Relaxed structures: Pmmn Cu3Sn(001) on Pa-3 PtP2(100)

4 cells of Cu3Sn(001) on 3 of PtP2(100), with [010] along [010]; the film is strained by +4.6% and +0.1% in the plane and −2.9% along its normal. The learned potential PET-MAD placed the film on the substrate, for up to three pairs of terminations. DFT then relaxed up to 6 Å on each side of the interface, with the rest of the substrate held and the rest of the film rigid, and the same atoms of each slab alone.

The interface (72 Cu, 96 P, 48 Pt and 24 Sn atoms), relaxed in r2SCAN+rVV10:
240
Lattice="5.7128 0 0 0 17.1385 0 0 0 50.4" pbc="T T F"
P 5.02 0.727 7.657
P 3.548 3.588 7.662
P 5.02 6.44 7.657
P 3.548 9.301 7.662
P 5.02 12.153 7.657
P 3.548 15.014 7.662
Pt 2.9 0.003 8.339
Pt 5.668 2.86 8.337
Pt 2.9 5.716 8.339
Pt 5.668 8.573 8.337
Pt 2.9 11.429 8.339
Pt 5.668 14.285 8.337
P 2.221 2.241 8.759
P 0.633 5.098 8.761
P 2.221 7.954 8.759
P 0.633 10.811 8.761
P 2.221 13.667 8.759
P 0.633 16.524 8.761
P 5.078 2.217 10.482
P 3.492 5.073 10.485
P 5.078 7.93 10.482
P 3.492 10.786 10.485
P 5.078 13.643 10.482
P 3.492 16.499 10.485
Pt 2.852 2.851 11.095
Pt 0.004 5.709 11.096
Pt 2.852 8.563 11.095
Pt 0.004 11.422 11.096
Pt 2.852 14.276 11.095
Pt 0.004 17.134 11.096
P 2.219 0.636 11.703
P 0.638 3.492 11.701
P 2.219 6.349 11.703
P 0.638 9.205 11.701
P 2.219 12.062 11.703
P 0.638 14.918 11.701
P 5.085 0.628 13.307
P 3.484 3.484 13.307
P 5.085 6.341 13.307
P 3.484 9.197 13.307
P 5.085 12.054 13.307
P 3.484 14.91 13.307
Pt 2.856 0 13.935
Pt 0 2.856 13.935
Pt 2.856 5.713 13.935
Pt 0 8.569 13.935
Pt 2.856 11.426 13.935
Pt 0 14.282 13.935
P 2.228 2.228 14.563
P 0.628 5.085 14.563
P 2.228 7.941 14.563
P 0.628 10.798 14.563
P 2.228 13.654 14.563
P 0.628 16.511 14.563
P 5.085 2.228 16.163
P 3.484 5.085 16.163
P 5.085 7.941 16.163
P 3.484 10.798 16.163
P 5.085 13.654 16.163
P 3.484 16.511 16.163
Pt 0 0 16.791
Pt 2.856 2.856 16.791
Pt 0 5.713 16.791
Pt 2.856 8.569 16.791
Pt 0 11.426 16.791
Pt 2.856 14.282 16.791
P 2.228 0.628 17.419
P 0.628 3.484 17.419
P 2.228 6.341 17.419
P 0.628 9.197 17.419
P 2.228 12.054 17.419
P 0.628 14.91 17.419
P 5.085 0.628 19.02
P 3.484 3.484 19.02
P 5.085 6.341 19.02
P 3.484 9.197 19.02
P 5.085 12.054 19.02
P 3.484 14.91 19.02
Pt 2.856 0 19.648
Pt 0 2.856 19.648
Pt 2.856 5.713 19.648
Pt 0 8.569 19.648
Pt 2.856 11.426 19.648
Pt 0 14.282 19.648
P 2.228 2.228 20.276
P 0.628 5.085 20.276
P 2.228 7.941 20.276
P 0.628 10.798 20.276
P 2.228 13.654 20.276
P 0.628 16.511 20.276
P 5.085 2.228 21.876
P 3.484 5.085 21.876
P 5.085 7.941 21.876
P 3.484 10.798 21.876
P 5.085 13.654 21.876
P 3.484 16.511 21.876
Pt 0 0 22.504
Pt 2.856 2.856 22.504
Pt 0 5.713 22.504
Pt 2.856 8.569 22.504
Pt 0 11.426 22.504
Pt 2.856 14.282 22.504
P 2.228 0.628 23.132
P 0.628 3.484 23.132
P 2.228 6.341 23.132
P 0.628 9.197 23.132
P 2.228 12.054 23.132
P 0.628 14.91 23.132
P 5.084 0.628 24.738
P 3.483 3.478 24.739
P 5.067 6.344 24.727
P 3.485 9.198 24.738
P 5.088 12.048 24.739
P 3.502 14.913 24.727
Pt 2.84 5.697 25.349
Pt 0.016 14.267 25.35
Pt 5.711 2.852 25.362
Pt 5.71 8.568 25.363
Pt 2.86 11.421 25.362
Pt 2.858 17.136 25.363
P 2.217 2.214 25.988
P 0.619 5.071 25.954
P 2.214 7.924 25.963
P 0.64 10.783 25.988
P 2.237 13.641 25.954
P 0.641 16.494 25.964
P 5.102 2.213 27.641
P 3.429 5.05 27.621
P 5.053 7.952 27.613
P 3.466 10.783 27.641
P 5.14 13.619 27.621
P 3.516 16.521 27.613
Pt 5.647 5.714 28.128
Pt 2.922 14.284 28.127
Pt 2.853 2.814 28.206
Pt 2.826 8.555 28.162
Pt 0.003 11.384 28.205
Pt 0.03 17.124 28.163
P 2.101 6.391 28.727
P 0.756 14.96 28.727
P 0.666 3.563 28.844
P 2.189 12.133 28.843
P 2.18 0.599 28.898
P 0.675 9.168 28.898
Sn 4.479 6.508 30.528
Sn 4.084 15.079 30.527
Sn 4.253 2.187 30.562
Sn 4.311 10.755 30.561
Cu 1.453 2.332 30.676
Cu 1.395 10.905 30.675
Cu 1.653 6.38 30.902
Cu 1.195 14.949 30.904
Cu 2.584 0.06 31.123
Cu 5.607 0.072 31.056
Cu 0.267 8.63 31.122
Cu 2.956 8.64 31.055
Cu 0.073 4.303 31.159
Cu 2.779 12.872 31.159
Cu 3.015 4.339 31.305
Cu 5.546 12.909 31.306
Cu 2.801 2.139 32.802
Cu 0.011 2.157 32.788
Cu 0.072 6.477 32.808
Cu 3.088 6.485 32.837
Cu 0.049 10.708 32.802
Cu 2.839 10.727 32.787
Cu 2.779 15.047 32.808
Cu 5.473 15.054 32.838
Cu 4.182 0.057 33.3
Cu 4.38 8.626 33.299
Cu 4.405 4.295 33.394
Cu 4.157 12.864 33.396
Sn 1.326 0 33.464
Sn 1.487 4.338 33.472
Sn 1.524 8.57 33.464
Sn 1.362 12.908 33.471
Sn 4.274 2.157 35.073
Sn 4.321 6.462 35.108
Sn 4.288 10.726 35.073
Sn 4.242 15.031 35.108
Cu 1.423 2.156 35.207
Cu 1.444 6.463 35.2
Cu 1.426 10.726 35.207
Cu 1.406 15.032 35.2
Cu 0.007 0.024 35.847
Cu 2.841 0.025 35.847
Cu 0.007 4.309 35.847
Cu 2.841 4.31 35.847
Cu 0.007 8.593 35.847
Cu 2.841 8.595 35.847
Cu 0.007 12.878 35.847
Cu 2.841 12.879 35.847
Cu 2.866 2.166 37.335
Cu 5.698 2.167 37.335
Cu 2.866 6.45 37.335
Cu 5.698 6.452 37.335
Cu 2.866 10.735 37.335
Cu 5.698 10.736 37.335
Cu 2.866 15.019 37.335
Cu 5.698 15.021 37.335
Cu 4.28 0.024 37.996
Cu 4.28 4.308 37.996
Cu 4.28 8.593 37.996
Cu 4.28 12.878 37.996
Sn 1.424 0.025 38.121
Sn 1.424 4.309 38.121
Sn 1.424 8.594 38.121
Sn 1.424 12.879 38.121
Sn 4.279 2.166 39.689
Sn 4.279 6.45 39.689
Sn 4.279 10.735 39.689
Sn 4.279 15.02 39.689
Cu 1.421 2.165 39.824
Cu 1.421 6.449 39.824
Cu 1.421 10.734 39.824
Cu 1.421 15.019 39.824
Cu 0.078 0.023 40.413
Cu 2.766 0.024 40.415
Cu 0.078 4.307 40.413
Cu 2.766 4.309 40.415
Cu 0.078 8.592 40.413
Cu 2.766 8.593 40.415
Cu 0.078 12.877 40.413
Cu 2.766 12.878 40.415
Cu 2.851 2.166 41.964
Cu 5.704 2.165 41.962
Cu 5.704 6.449 41.962
Cu 2.851 6.451 41.964
Cu 2.851 10.736 41.964
Cu 5.704 10.734 41.962
Cu 2.851 15.02 41.964
Cu 5.704 15.019 41.962
Cu 4.279 0.022 42.36
Cu 4.279 4.306 42.36
Cu 4.279 8.591 42.36
Cu 4.279 12.876 42.36
Sn 1.418 0.026 42.809
Sn 1.418 4.31 42.809
Sn 1.418 8.595 42.809
Sn 1.418 12.88 42.809

The strained slab of Pmmn Cu3Sn(001) alone (72 Cu and 24 Sn atoms), relaxed in r2SCAN+rVV10:
96
Lattice="5.7128 0 0 0 17.1385 0 0 0 25.6" pbc="T T F"
Sn 4.28 2.165 6.597
Sn 4.281 6.449 6.6
Sn 4.28 10.734 6.598
Sn 4.28 15.018 6.602
Cu 1.424 2.165 7.088
Cu 1.425 6.45 7.088
Cu 1.424 10.734 7.088
Cu 1.424 15.019 7.089
Cu 2.906 0.022 7.458
Cu 5.655 0.023 7.458
Cu 2.905 4.307 7.458
Cu 5.656 4.307 7.458
Cu 2.905 8.592 7.458
Cu 5.656 8.591 7.458
Cu 2.904 12.876 7.458
Cu 5.657 12.876 7.458
Cu 2.964 2.164 8.996
Cu 5.598 2.165 8.996
Cu 2.962 6.449 8.998
Cu 5.6 6.449 8.997
Cu 2.963 10.733 8.997
Cu 5.598 10.733 8.996
Cu 2.961 15.018 8.999
Cu 5.6 15.018 8.998
Cu 4.281 0.022 9.641
Cu 4.281 4.307 9.64
Cu 4.281 8.59 9.64
Cu 4.281 12.876 9.64
Sn 1.424 0.023 9.657
Sn 1.425 4.306 9.657
Sn 1.424 8.592 9.657
Sn 1.424 12.875 9.658
Sn 4.281 2.164 11.328
Sn 4.281 6.448 11.328
Sn 4.281 10.733 11.328
Sn 4.281 15.018 11.329
Cu 1.425 2.164 11.38
Cu 1.425 6.448 11.38
Cu 1.425 10.733 11.38
Cu 1.425 15.018 11.38
Cu 0.008 0.021 12.041
Cu 2.841 0.022 12.041
Cu 0.008 4.305 12.041
Cu 2.841 4.307 12.041
Cu 0.008 8.59 12.041
Cu 2.841 8.591 12.041
Cu 0.008 12.874 12.041
Cu 2.841 12.876 12.041
Cu 2.866 2.162 13.529
Cu 5.698 2.164 13.529
Cu 2.866 6.447 13.529
Cu 5.698 6.449 13.529
Cu 2.866 10.731 13.529
Cu 5.698 10.733 13.529
Cu 2.866 15.016 13.529
Cu 5.698 15.018 13.529
Cu 4.281 0.02 14.19
Cu 4.281 4.305 14.19
Cu 4.281 8.59 14.19
Cu 4.281 12.874 14.19
Sn 1.424 0.021 14.315
Sn 1.424 4.306 14.315
Sn 1.424 8.591 14.315
Sn 1.424 12.875 14.315
Sn 4.279 2.162 15.883
Sn 4.279 6.447 15.883
Sn 4.279 10.732 15.883
Sn 4.279 15.016 15.883
Cu 1.422 2.162 16.017
Cu 1.422 6.446 16.017
Cu 1.422 10.731 16.017
Cu 1.422 15.015 16.017
Cu 0.078 0.019 16.606
Cu 2.767 0.021 16.608
Cu 0.078 4.304 16.606
Cu 2.767 4.305 16.608
Cu 0.078 8.589 16.606
Cu 2.767 8.59 16.608
Cu 0.078 12.873 16.606
Cu 2.767 12.874 16.608
Cu 2.851 2.163 18.158
Cu 5.704 2.161 18.155
Cu 2.851 6.447 18.158
Cu 5.704 6.446 18.155
Cu 2.851 10.732 18.158
Cu 5.704 10.731 18.155
Cu 2.851 15.017 18.158
Cu 5.704 15.015 18.155
Cu 4.28 0.018 18.554
Cu 4.28 4.303 18.554
Cu 4.28 8.588 18.554
Cu 4.28 12.872 18.554
Sn 1.418 0.022 19.002
Sn 1.418 4.307 19.002
Sn 1.418 8.592 19.002
Sn 1.418 12.876 19.002
